Relaxed structures from a DFT study of interstitial Zr in ZrSi (Cmcm)

They can include metastable forms and reference structures, such as a clean host or a free molecule. Learned potentials proposed many of the starting structures, and made any amorphous part.

A periodic cell (Si48Zr49), relaxed in r2SCAN:
97
Lattice="-7.5379 9.9448 0 7.5379 9.9448 0 7.5379 0 -11.2805" pbc="T T T"
Zr 11.307 8.493 -10.35
Si 13.2 10.711 -10.365
Zr 5.644 13.472 -10.353
Si 7.547 15.689 -10.354
Zr 7.537 18.429 -10.352
Zr 5.677 3.509 -10.317
Zr 9.402 3.512 -10.308
Si 3.792 5.734 -10.319
Si 7.535 5.728 -10.313
Zr 3.76 8.475 -10.308
Zr 7.54 8.486 -10.304
Si 1.847 10.696 -10.299
Si 5.595 10.682 -10.268
Si 9.504 10.698 -10.272
Zr 9.455 13.475 -10.329
Si 3.753 15.701 -10.332
Si 3.781 4.183 -8.455
Zr 1.886 6.398 -8.473
Zr 9.424 6.398 -8.451
Si 1.888 9.14 -8.467
Si 9.426 9.14 -8.457
Zr -0.009 11.37 -8.48
Zr 11.319 11.385 -8.476
Si 3.781 14.128 -8.469
Si 7.537 14.131 -8.491
Zr 5.66 16.35 -8.486
Si 5.648 19.098 -8.499
Si 7.537 4.186 -8.433
Zr 5.66 6.405 -8.438
Si 5.648 9.153 -8.425
Zr 3.781 11.385 -8.447
Zr 7.529 11.37 -8.444
Si -1.943 10.682 -6.656
Si 1.966 10.698 -6.652
Zr 1.865 3.512 -6.616
Zr 5.644 3.527 -6.571
Si 7.547 5.744 -6.57
Si 3.753 5.756 -6.592
Zr 0.002 8.486 -6.62
Zr 3.769 8.493 -6.574
Zr 7.537 8.485 -6.572
Si 5.662 10.711 -6.559
Si 9.385 10.696 -6.625
Zr 1.917 13.475 -6.595
Zr 5.677 13.454 -6.607
Si 3.792 15.679 -6.605
Si 7.535 15.672 -6.611
Zr 3.76 18.42 -6.616
Zr 0.041 11.327 -5.046
Zr 3.657 1.465 -4.88
Si -1.892 9.178 -4.751
Si 0.008 4.202 -4.713
Si 3.679 4.255 -4.746
Zr 1.843 6.447 -4.727
Zr 5.65 6.41 -4.686
Si 1.871 9.195 -4.717
Si 5.656 9.167 -4.689
Si 9.434 9.169 -4.715
Zr 3.781 11.387 -4.698
Zr 7.556 11.382 -4.69
Si 0.036 14.149 -4.681
Si 3.855 14.148 -4.744
Zr 1.917 16.341 -4.701
Zr 5.677 16.354 -4.732
Si 1.976 0.765 -2.822
Zr 1.871 3.546 -2.822
Si -0.011 5.747 -2.822
Si 3.66 5.837 -2.822
Zr -3.758 8.461 -2.822
Zr -0.025 8.503 -2.822
Zr 3.747 8.537 -2.822
Zr 7.561 8.522 -2.822
Si 5.665 10.724 -2.822
Si 1.813 10.754 -2.822
Zr -2.058 10.942 -2.822
Si -0.01 12.388 -2.821
Zr 2.135 13.547 -2.822
Zr 5.696 13.463 -2.822
Zr -2.1 13.755 -2.822
Si 3.852 15.702 -2.822
Si 0.034 15.757 -2.822
Zr 0.018 1.437 -0.953
Si 5.657 9.167 -0.954
Si 0.036 14.149 -0.963
Zr -1.887 16.354 -0.958
Si 0.008 4.201 -0.931
Si 3.679 4.255 -0.898
Zr -1.861 6.409 -0.912
Zr 1.843 6.447 -0.916
Si -5.642 9.168 -0.928
Si -1.892 9.177 -0.893
Si 1.871 9.195 -0.926
Zr 3.781 11.387 -0.946
Si 3.855 14.148 -0.899
Zr 1.917 16.341 -0.942
Zr -3.88 11.41 -0.763
Zr 0.04 11.326 -0.597

A periodic cell (Si48Zr49), relaxed in r2SCAN:
97
Lattice="-7.5379 9.9448 0 7.5379 9.9448 0 7.5379 0 -11.2805" pbc="T T T"
Zr 9.693 3.778 -10.511
Si 2.213 10.507 -10.54
Si 7.549 5.803 -10.359
Zr 3.804 8.445 -10.355
Zr 7.541 8.527 -10.354
Si 5.666 10.731 -10.358
Zr 5.684 13.495 -10.358
Si 3.861 15.775 -10.365
Zr 5.542 3.568 -10.327
Si 3.746 5.719 -10.343
Zr 11.321 8.539 -10.345
Si 9.422 10.734 -10.345
Si 13.241 10.744 -10.291
Zr 9.406 13.479 -10.341
Si 7.548 15.728 -10.346
Zr 7.555 18.525 -10.347
Zr 8.019 2.049 -9.76
Si 7.518 4.287 -8.463
Zr 1.88 6.448 -8.455
Zr 5.653 6.41 -8.47
Zr 9.437 6.435 -8.482
Si 5.646 9.186 -8.476
Si 9.409 9.181 -8.464
Si 1.84 9.256 -8.465
Zr 3.783 11.421 -8.492
Zr 7.535 11.403 -8.468
Si 3.815 14.174 -8.468
Si 7.545 14.163 -8.464
Si 3.729 4.198 -8.435
Zr 11.265 11.382 -8.434
Zr 5.675 16.366 -8.441
Si 5.568 19.076 -8.398
Zr -0.341 11.196 -7.828
Zr 1.868 3.527 -6.564
Si 3.755 5.755 -6.58
Si 7.539 5.752 -6.585
Zr 3.75 8.511 -6.599
Zr 7.522 8.499 -6.592
Si 5.647 10.723 -6.597
Si 9.393 10.71 -6.573
Zr 1.873 13.452 -6.634
Zr 5.662 13.469 -6.584
Si 3.769 15.666 -6.585
Si 7.542 15.68 -6.57
Zr 5.585 3.537 -6.515
Zr -0.03 8.475 -6.525
Si 1.928 10.709 -6.532
Zr 3.7 18.395 -6.547
Si -2.178 10.648 -6.363
Si -0.003 4.192 -4.69
Si 3.754 4.217 -4.693
Zr 1.881 6.419 -4.693
Zr 5.66 6.423 -4.721
Si 1.887 9.169 -4.685
Si 5.635 9.172 -4.725
Si 9.397 9.161 -4.699
Zr -0.021 11.366 -4.656
Zr 3.769 11.387 -4.705
Zr 7.522 11.382 -4.702
Si 0.013 14.128 -4.729
Si 3.754 14.121 -4.719
Zr 1.882 16.347 -4.715
Zr 5.648 16.325 -4.691
Zr 3.683 1.469 -4.624
Si -1.912 9.101 -4.638
Si 3.797 5.78 -2.851
Si 5.61 10.711 -2.854
Zr -1.847 13.466 -2.863
Si 0.008 15.677 -2.85
Si 1.901 0.752 -2.837
Zr 1.907 3.542 -2.821
Si 0.002 5.732 -2.806
Zr -3.77 8.463 -2.831
Zr 0.01 8.487 -2.811
Zr 3.772 8.511 -2.83
Zr 7.513 8.491 -2.843
Si -1.874 10.697 -2.828
Si 1.895 10.717 -2.811
Zr 1.88 13.462 -2.837
Zr 5.644 13.472 -2.825
Si 3.764 15.665 -2.833
Zr 0 1.415 -1.127
Si 3.906 4.264 -1.032
Zr 1.909 6.432 -0.958
Si -5.634 9.079 -1.038
Zr -3.681 11.43 -1.039
Zr 0.007 11.396 -0.953
Si 3.745 14.136 -0.958
Si 0.008 14.159 -0.954
Zr 1.887 16.332 -0.96
Zr -1.838 16.407 -0.973
Si -0.002 4.156 -0.909
Zr -1.883 6.403 -0.946
Si -1.883 9.168 -0.948
Si 1.89 9.182 -0.94
Si 5.648 9.213 -0.95
Zr 3.769 11.392 -0.942

A periodic cell (Si48Zr49), relaxed in r2SCAN:
97
Lattice="-7.5379 9.9448 0 7.5379 9.9448 0 7.5379 0 -11.2805" pbc="T T T"
Zr 5.678 3.487 -10.373
Zr 9.504 3.517 -10.254
Si 3.783 5.701 -10.324
Si 7.55 5.732 -10.323
Zr 3.851 8.431 -10.285
Zr 7.567 8.479 -10.331
Zr 11.339 8.491 -10.337
Si 5.696 10.69 -10.312
Si 9.443 10.704 -10.335
Si 13.162 10.689 -10.271
Zr 9.428 13.449 -10.322
Zr 5.684 13.452 -10.302
Si 3.796 15.68 -10.318
Si 7.548 15.66 -10.308
Zr 7.582 18.4 -10.264
Si 2.19 10.628 -10.102
Si 3.798 4.156 -8.457
Si 7.539 4.164 -8.467
Zr 5.669 6.383 -8.454
Zr 9.429 6.403 -8.46
Si 9.454 9.152 -8.463
Zr 1.904 6.36 -8.43
Si 1.926 9.081 -8.377
Si 5.692 9.141 -8.438
Zr 0.035 11.346 -8.395
Zr 3.867 11.393 -8.363
Zr 7.568 11.362 -8.44
Zr 11.32 11.367 -8.443
Si 3.797 14.142 -8.431
Si 7.554 14.116 -8.428
Zr 5.671 16.344 -8.431
Si 5.665 19.094 -8.423
Zr 1.907 3.508 -6.564
Zr 5.671 3.497 -6.575
Si 3.788 5.7 -6.571
Si 7.544 5.713 -6.588
Zr 3.783 8.443 -6.569
Zr 7.576 8.471 -6.581
Si 1.888 10.677 -6.565
Si 5.65 10.676 -6.576
Si 9.48 10.691 -6.593
Zr 1.861 13.446 -6.602
Zr 5.644 13.467 -6.56
Si 3.755 15.704 -6.59
Zr 3.78 18.436 -6.568
Zr 0.004 8.467 -6.549
Si -1.881 10.697 -6.55
Si 7.55 15.656 -6.544
Zr 7.552 11.339 -4.866
Si 5.648 9.059 -4.776
Zr 3.695 11.41 -4.777
Si 3.645 14.188 -4.77
Zr 3.782 1.427 -4.68
Si 3.807 4.171 -4.697
Zr 1.897 6.382 -4.684
Zr 5.664 6.367 -4.698
Si 1.897 9.148 -4.686
Si -1.876 9.162 -4.678
Si 9.441 9.193 -4.688
Zr 0.007 11.376 -4.691
Si 0.006 14.139 -4.692
Zr 1.852 16.387 -4.711
Zr 5.643 16.356 -4.696
Si 0.015 4.135 -4.646
Si 5.34 10.487 -2.996
Zr 5.395 13.702 -2.969
Zr 2.011 3.549 -2.784
Si 3.806 5.7 -2.8
Si 0.002 5.783 -2.816
Zr 3.748 8.425 -2.813
Zr -3.77 8.519 -2.803
Zr 0.01 8.507 -2.812
Zr 7.534 8.561 -2.804
Si -1.871 10.714 -2.802
Si 1.886 10.711 -2.816
Zr -1.854 13.459 -2.799
Zr 1.868 13.476 -2.816
Si 0.003 15.709 -2.804
Si 3.69 15.755 -2.823
Si 1.849 0.779 -2.749
Zr 7.073 11.978 -2.221
Si 0.034 4.268 -0.92
Zr -1.886 6.415 -0.94
Zr 1.899 6.39 -0.928
Si -5.554 9.111 -0.856
Si -1.858 9.161 -0.922
Si 1.905 9.166 -0.934
Si 5.711 9.234 -0.922
Zr -3.713 11.362 -0.892
Zr 0.016 11.383 -0.926
Zr 3.769 11.401 -0.949
Si -3.715 14.123 -0.892
Si 0.006 14.143 -0.922
Si 3.736 14.155 -0.925
Zr 1.876 16.346 -0.899
Zr -1.866 16.372 -0.913
Zr 0.353 1.231 -0.289

A periodic cell (Si48Zr49), relaxed in r2SCAN:
97
Lattice="-7.5379 9.9448 0 7.5379 9.9448 0 7.5379 0 -11.2805" pbc="T T T"
Si 1.801 10.783 -10.452
Zr 9.421 3.541 -10.374
Zr 3.754 8.534 -10.365
Zr 5.663 13.47 -10.351
Si 3.774 15.648 -10.351
Si 3.726 5.795 -10.338
Si 7.526 5.774 -10.332
Zr 11.215 8.412 -10.301
Zr 7.522 8.504 -10.337
Si 5.656 10.727 -10.348
Si 9.382 10.715 -10.314
Zr 9.406 13.483 -10.328
Si 7.543 15.705 -10.341
Zr 7.512 18.464 -10.333
Zr 5.505 3.665 -10.196
Si 12.813 10.473 -10.082
Si 7.543 4.191 -8.466
Zr 5.639 6.444 -8.461
Zr 9.418 6.399 -8.462
Zr 1.868 6.451 -8.457
Si 1.888 9.214 -8.485
Si 5.638 9.19 -8.473
Zr 3.75 11.384 -8.492
Si 3.762 14.113 -8.471
Si 7.539 14.143 -8.459
Zr 5.652 16.304 -8.456
Si 3.696 4.249 -8.413
Si 9.394 9.166 -8.443
Zr -0.035 11.362 -8.417
Zr 7.521 11.391 -8.445
Zr 11.199 11.43 -8.358
Si 5.646 18.977 -8.366
Zr 1.882 3.525 -6.566
Zr 5.665 3.525 -6.604
Si 7.536 5.734 -6.595
Si 3.774 5.791 -6.585
Zr 0.038 8.485 -6.577
Zr 3.773 8.524 -6.586
Zr 7.508 8.485 -6.594
Si -1.871 10.689 -6.606
Si 1.907 10.726 -6.589
Si 5.639 10.726 -6.582
Si 9.418 10.688 -6.566
Zr 1.889 13.462 -6.585
Zr 5.658 13.462 -6.586
Si 3.773 15.654 -6.585
Si 7.549 15.679 -6.576
Zr 3.773 18.397 -6.586
Zr 3.884 1.485 -4.812
Si 3.852 4.249 -4.758
Si 9.438 9.031 -4.806
Zr 7.582 11.362 -4.754
Si 0.004 4.191 -4.705
Zr 1.908 6.445 -4.71
Zr 5.68 6.451 -4.714
Si -1.847 9.166 -4.728
Si 1.908 9.19 -4.698
Si 5.658 9.214 -4.686
Zr 0.025 11.391 -4.726
Zr 3.797 11.384 -4.68
Si 0.007 14.143 -4.712
Si 3.784 14.113 -4.7
Zr 1.895 16.303 -4.715
Zr 5.667 16.344 -4.709
Si 2.272 0.525 -3.088
Zr 2.041 3.669 -2.974
Zr -3.668 8.411 -2.87
Si -1.836 10.715 -2.857
Si 0.021 5.775 -2.839
Si 3.821 5.796 -2.832
Zr 0.025 8.505 -2.835
Zr 3.793 8.535 -2.806
Zr 7.572 8.519 -2.838
Si 1.891 10.727 -2.823
Zr -1.859 13.483 -2.843
Zr 1.883 13.47 -2.82
Zr 5.663 13.486 -2.797
Si 3.773 15.647 -2.82
Si 0.004 15.705 -2.829
Si 5.746 10.783 -2.719
Zr 0.728 1.723 -1.757
Si 3.796 4.201 -0.967
Si -5.58 9.171 -1.014
Si -1.861 9.178 -0.959
Zr -3.688 11.385 -0.987
Zr 1.881 16.377 -0.958
Si 0.004 4.263 -0.945
Zr -1.883 6.425 -0.942
Zr 1.892 6.426 -0.949
Si 1.869 9.179 -0.932
Si 5.588 9.171 -0.875
Zr 0.004 11.399 -0.946
Zr 3.697 11.385 -0.903
Si 3.75 14.146 -0.923
Si 0.004 14.155 -0.945
Zr -1.871 16.378 -0.932
Zr -0.718 1.72 -0.137

A periodic cell (Si48Zr49), relaxed in r2SCAN:
97
Lattice="-7.5379 9.9448 0 7.5379 9.9448 0 7.5379 0 -11.2805" pbc="T T T"
Si 4.068 5.674 -10.566
Zr 5.726 3.477 -10.382
Si 7.571 5.737 -10.355
Zr 3.841 8.509 -10.414
Zr 7.558 8.498 -10.365
Si 9.422 10.707 -10.358
Zr 9.457 13.447 -10.403
Si 7.498 15.681 -10.396
Zr 9.441 3.526 -10.336
Zr 11.302 8.495 -10.344
Si 1.887 10.723 -10.344
Si 5.671 10.727 -10.348
Si 13.195 10.692 -10.343
Zr 5.676 13.484 -10.329
Si 3.779 15.695 -10.331
Zr 7.552 18.423 -10.294
Zr 2.231 6.224 -9.103
Si 3.859 4.158 -8.531
Si 7.555 4.208 -8.464
Zr 5.699 6.409 -8.494
Zr 9.428 6.43 -8.46
Si 5.696 9.169 -8.493
Si 9.418 9.19 -8.464
Si 1.907 9.258 -8.464
Zr 3.773 11.381 -8.458
Zr 7.546 11.42 -8.473
Zr 11.289 11.393 -8.487
Si 3.779 14.157 -8.452
Si 7.587 14.229 -8.463
Si 5.611 19.146 -8.46
Zr -0.011 11.408 -8.446
Zr 5.642 16.392 -8.437
Zr 1.402 7.015 -7.173
Zr 1.871 3.607 -6.582
Zr 5.642 3.566 -6.584
Si 3.722 5.771 -6.638
Si 7.542 5.762 -6.584
Zr 3.882 8.54 -6.602
Zr 7.558 8.506 -6.588
Si 5.68 10.69 -6.586
Si -1.973 10.802 -6.564
Si 1.877 10.776 -6.57
Si 9.416 10.755 -6.582
Zr 5.621 13.415 -6.573
Zr 1.884 13.499 -6.574
Si 3.76 15.703 -6.57
Zr 3.743 18.467 -6.571
Zr -0.264 8.751 -6.418
Si 7.209 15.477 -6.387
Zr 3.726 1.489 -4.676
Si 3.778 4.24 -4.699
Zr 5.656 6.419 -4.706
Si 1.89 9.129 -4.738
Si 5.68 9.163 -4.69
Si 9.418 9.186 -4.695
Zr -0.021 11.404 -4.69
Zr 3.772 11.375 -4.701
Zr 7.539 11.358 -4.688
Si 3.771 14.14 -4.7
Si -0.002 14.154 -4.708
Zr 1.881 16.367 -4.695
Si -0.015 4.104 -4.609
Si -2.017 9.235 -4.617
Zr 5.569 16.402 -4.608
Zr 1.888 6.387 -4.523
Si 1.881 0.759 -2.798
Zr 1.913 3.517 -2.805
Si -0.012 5.723 -2.811
Si 3.816 5.738 -2.794
Zr -3.802 8.493 -2.785
Zr -0.018 8.514 -2.827
Zr 3.782 8.499 -2.822
Zr 7.545 8.489 -2.812
Si 1.886 10.704 -2.841
Si 5.662 10.692 -2.815
Si -1.908 10.751 -2.797
Zr 5.658 13.435 -2.817
Zr -1.884 13.483 -2.818
Zr 1.878 13.459 -2.837
Si -0.008 15.689 -2.837
Si 3.762 15.668 -2.82
Zr -1.794 6.441 -1.024
Si -1.866 9.189 -0.955
Si 1.891 9.163 -0.958
Zr 0.007 11.391 -0.955
Zr 3.778 11.352 -0.956
Si 0.001 14.141 -0.963
Si 3.8 14.072 -1.01
Zr 1.909 16.338 -0.992
Zr 0.006 1.429 -0.933
Si 0.029 4.188 -0.949
Si 3.791 4.199 -0.923
Zr 1.904 6.408 -0.946
Si 5.672 9.148 -0.929
Si -5.663 9.155 -0.919
Zr -3.772 11.395 -0.927
Zr -1.881 16.359 -0.943

A periodic cell (Si48Zr49), relaxed in r2SCAN:
97
Lattice="-7.5379 9.9448 0 7.5379 9.9448 0 7.5379 0 -11.2805" pbc="T T T"
Zr 6.377 3.244 -11.147
Zr 9.499 3.53 -10.374
Si 7.605 5.743 -10.4
Si 1.907 10.713 -10.354
Si 3.699 5.744 -10.261
Zr 3.777 8.482 -10.319
Zr 7.529 8.482 -10.344
Zr 11.304 8.49 -10.328
Si 5.653 10.704 -10.332
Si 9.399 10.714 -10.309
Si 13.191 10.652 -10.332
Zr 5.653 13.46 -10.332
Zr 9.345 13.475 -10.29
Si 3.788 15.682 -10.345
Si 7.518 15.681 -10.318
Zr 7.54 18.433 -10.335
Zr 4.934 3.254 -9.524
Si 7.45 4.132 -8.558
Zr 9.402 6.381 -8.471
Si 1.884 9.212 -8.457
Zr -0.006 11.374 -8.481
Zr 3.774 11.39 -8.457
Si 3.766 14.133 -8.454
Zr 5.623 6.396 -8.438
Zr 1.788 6.503 -8.407
Si 9.375 9.12 -8.445
Si 5.654 9.155 -8.448
Zr 7.516 11.376 -8.434
Si 7.493 14.145 -8.42
Zr 5.632 16.355 -8.443
Si 5.636 19.086 -8.438
Zr 11.154 11.252 -8.303
Si 3.385 4.439 -8.188
Si 7.537 5.702 -6.591
Zr -0.009 8.516 -6.568
Zr 7.516 8.464 -6.563
Zr 3.763 8.555 -6.563
Si -1.884 10.724 -6.572
Si 1.873 10.747 -6.577
Si 5.65 10.717 -6.565
Zr 1.861 13.476 -6.598
Zr 5.632 13.469 -6.551
Si 3.749 15.67 -6.579
Zr 3.749 18.416 -6.568
Zr 1.771 3.485 -6.463
Zr 5.613 3.553 -6.524
Si 3.757 5.882 -6.473
Si 9.344 10.666 -6.52
Si 7.504 15.694 -6.549
Zr 3.775 1.445 -4.711
Si -0.01 4.227 -4.671
Si 3.777 4.226 -4.711
Zr 5.686 6.429 -4.683
Zr 1.884 6.463 -4.692
Si 9.422 9.124 -4.692
Si -1.891 9.181 -4.701
Si 1.884 9.206 -4.692
Si 5.659 9.18 -4.683
Zr -0.001 11.398 -4.691
Zr 3.769 11.398 -4.692
Zr 7.531 11.389 -4.673
Si 0.018 14.134 -4.695
Si 3.75 14.134 -4.689
Zr 1.884 16.336 -4.692
Zr 5.619 16.375 -4.7
Si 1.962 0.72 -2.864
Zr 1.994 3.485 -2.918
Si 0.011 5.884 -2.912
Zr 5.693 13.497 -2.86
Si 3.801 5.749 -2.834
Zr -3.747 8.463 -2.821
Zr 3.777 8.515 -2.816
Zr 7.557 8.47 -2.816
Zr 0.005 8.556 -2.821
Si -1.882 10.717 -2.818
Si 1.895 10.747 -2.806
Si 5.652 10.723 -2.812
Zr -1.865 13.469 -2.833
Zr 1.908 13.475 -2.786
Si 3.769 15.646 -2.792
Si 0.019 15.669 -2.804
Si 0.383 4.446 -1.193
Zr 0.152 1.299 -1.081
Si 3.813 4.2 -0.963
Zr 1.98 6.505 -0.976
Zr -1.855 6.395 -0.944
Si -5.606 9.118 -0.939
Si 5.669 9.139 -0.945
Si -1.886 9.155 -0.935
Si 1.883 9.213 -0.927
Zr -3.749 11.376 -0.949
Zr -0.006 11.39 -0.926
Zr 3.774 11.374 -0.903
Si 0.001 14.133 -0.93
Zr 1.904 16.325 -0.912
Zr -1.865 16.355 -0.941
Si 3.857 14.076 -0.825

A periodic cell (Si48Zr49), relaxed in r2SCAN:
97
Lattice="-7.5379 9.9448 0 7.5379 9.9448 0 7.5379 0 -11.2805" pbc="T T T"
Si 12.819 10.475 -10.614
Zr 5.512 3.671 -10.501
Si 3.732 5.8 -10.359
Si 7.532 5.779 -10.365
Zr 11.222 8.415 -10.396
Zr 7.528 8.509 -10.361
Si 9.389 10.719 -10.383
Zr 9.412 13.487 -10.369
Si 7.55 15.709 -10.356
Zr 7.519 18.468 -10.364
Zr 9.428 3.545 -10.323
Zr 3.76 8.538 -10.332
Si 5.662 10.731 -10.35
Zr 5.67 13.474 -10.346
Si 3.781 15.652 -10.347
Si 1.807 10.787 -10.245
Zr 6.826 1.725 -9.281
Si 3.757 4.205 -8.494
Si 7.549 4.267 -8.472
Zr 1.887 6.437 -8.459
Zr 5.662 6.43 -8.475
Zr 9.436 6.43 -8.468
Si 5.684 9.182 -8.458
Si 9.414 9.182 -8.485
Zr 7.549 11.403 -8.471
Zr 11.241 11.389 -8.513
Si 7.549 14.159 -8.471
Zr 5.673 16.381 -8.484
Si 5.595 19.12 -8.541
Si 1.964 9.175 -8.402
Zr 3.856 11.389 -8.43
Si 3.803 14.15 -8.449
Zr 0.733 11.671 -7.661
Si -1.785 10.787 -6.698
Zr 1.89 3.529 -6.597
Zr 5.67 3.545 -6.62
Si 3.779 5.707 -6.596
Si 7.565 5.779 -6.578
Zr 0.041 8.524 -6.579
Zr 7.569 8.509 -6.582
Si 5.709 10.719 -6.56
Si 9.435 10.731 -6.593
Zr 5.685 13.487 -6.574
Si 3.827 15.745 -6.584
Si 7.548 15.709 -6.587
Zr 3.799 18.483 -6.611
Zr 3.876 8.415 -6.546
Zr 2.047 13.616 -6.442
Si 2.278 10.476 -6.329
Zr 3.803 1.443 -4.737
Si 0.014 4.202 -4.705
Si 3.791 4.172 -4.717
Zr 1.901 6.363 -4.702
Zr 5.673 6.403 -4.707
Si -1.873 9.218 -4.731
Si 5.697 9.17 -4.689
Si 9.453 9.194 -4.719
Zr 0.051 11.366 -4.663
Zr 7.569 11.395 -4.691
Si 0.01 14.14 -4.711
Si 3.858 14.198 -4.659
Zr 1.915 16.393 -4.707
Zr 5.686 16.4 -4.703
Si 1.907 9.036 -4.612
Zr 3.891 11.434 -4.604
Si 1.886 10.692 -2.851
Si 1.914 0.785 -2.828
Zr 1.895 3.521 -2.832
Si 0.004 5.739 -2.822
Si 3.78 5.713 -2.831
Zr -3.758 8.528 -2.831
Zr -0.023 8.489 -2.823
Zr 3.78 8.456 -2.831
Zr 7.583 8.489 -2.84
Si -1.892 10.73 -2.834
Si 5.673 10.692 -2.811
Zr -1.873 13.466 -2.831
Zr 1.889 13.474 -2.85
Zr 5.671 13.474 -2.812
Si 0.017 15.683 -2.84
Si 3.78 15.74 -2.831
Si 5.653 9.036 -1.051
Zr 3.669 11.434 -1.058
Zr -0.029 1.421 -1
Si 0.012 4.195 -0.951
Zr -1.893 6.449 -0.956
Zr 1.887 6.403 -0.955
Si 1.862 9.17 -0.974
Zr -0.01 11.395 -0.972
Si 0.008 14.147 -0.958
Si 3.702 14.198 -1.003
Zr -1.879 16.308 -0.961
Zr 1.874 16.4 -0.96
Si 3.769 4.172 -0.946
Si -5.643 9.218 -0.932
Si -1.893 9.194 -0.944
Zr -3.782 11.388 -0.925

A periodic cell (Si48Zr49), relaxed in r2SCAN:
97
Lattice="-7.5379 9.9448 0 7.5379 9.9448 0 7.5379 0 -11.2805" pbc="T T T"
Zr 8.015 2.046 -10.918
Zr 5.538 3.566 -10.351
Si 13.236 10.741 -10.387
Si 3.741 5.717 -10.335
Si 7.545 5.801 -10.318
Zr 3.8 8.442 -10.322
Zr 7.537 8.525 -10.323
Zr 11.317 8.536 -10.333
Si 5.662 10.728 -10.319
Si 9.418 10.732 -10.333
Zr 5.679 13.493 -10.319
Zr 9.402 13.476 -10.337
Si 7.543 15.726 -10.331
Si 3.856 15.772 -10.312
Zr 7.55 18.523 -10.331
Zr 2.15 13.719 -10.166
Si 2.209 10.505 -10.137
Si 7.532 4.154 -8.488
Zr 5.65 6.4 -8.45
Si 9.424 9.18 -8.457
Zr 11.303 11.389 -8.455
Si 3.741 4.189 -8.439
Zr 1.883 6.385 -8.437
Zr 9.442 6.429 -8.439
Si 1.899 9.076 -8.359
Si 5.65 9.165 -8.449
Zr 3.853 11.428 -8.358
Zr 7.541 11.393 -8.444
Si 3.901 14.206 -8.366
Si 7.541 14.157 -8.444
Zr 5.695 16.405 -8.425
Si 5.643 19.155 -8.447
Zr -0.004 11.357 -8.271
Zr 1.876 3.515 -6.56
Zr 5.64 3.525 -6.571
Si 3.759 5.718 -6.564
Si 7.535 5.729 -6.59
Zr -0.029 8.488 -6.554
Zr 3.764 8.461 -6.566
Zr 7.543 8.485 -6.586
Si 1.896 10.694 -6.56
Si 5.66 10.694 -6.569
Si 9.429 10.715 -6.586
Zr 1.902 13.485 -6.575
Zr 3.768 18.454 -6.567
Si -1.932 10.709 -6.543
Zr 5.686 13.464 -6.534
Si 3.792 15.722 -6.546
Si 7.541 15.675 -6.547
Si 5.621 9.098 -4.759
Zr 3.679 11.411 -4.773
Zr 3.765 1.44 -4.692
Si 0.008 4.181 -4.668
Si 3.749 4.174 -4.678
Zr 1.878 6.4 -4.682
Zr 5.643 6.378 -4.706
Si -1.907 9.169 -4.672
Si 1.855 9.159 -4.698
Si 9.421 9.167 -4.712
Zr -0.021 11.379 -4.695
Zr 7.512 11.364 -4.74
Si -0.007 14.134 -4.707
Si 3.75 14.16 -4.704
Zr 1.876 16.361 -4.704
Zr 5.656 16.365 -4.676
Si 5.356 10.645 -3.034
Si 1.923 0.762 -2.865
Zr 3.696 8.448 -2.85
Zr 7.503 8.473 -2.872
Zr 5.581 13.479 -2.882
Zr 1.869 3.504 -2.763
Si -0.003 5.749 -2.812
Si 3.764 5.718 -2.812
Zr -3.792 8.509 -2.798
Zr -0.02 8.496 -2.805
Si -1.896 10.721 -2.8
Si 1.851 10.707 -2.824
Zr -1.881 13.466 -2.813
Zr 1.863 13.469 -2.833
Si -0.001 15.677 -2.827
Si 3.751 15.697 -2.817
Zr 7.192 11.193 -1.569
Si 5.563 9.128 -0.999
Zr 3.723 11.38 -0.963
Si 3.725 14.14 -0.962
Zr -1.867 16.363 -0.955
Si 3.811 4.227 -0.929
Si -0.024 4.285 -0.934
Zr -1.89 6.407 -0.927
Zr 1.895 6.433 -0.914
Si -1.896 9.183 -0.92
Si 1.867 9.179 -0.933
Si -5.703 9.254 -0.932
Zr -3.759 11.418 -0.905
Zr -0.007 11.401 -0.929
Si 0.003 14.161 -0.933
Zr 1.875 16.39 -0.942
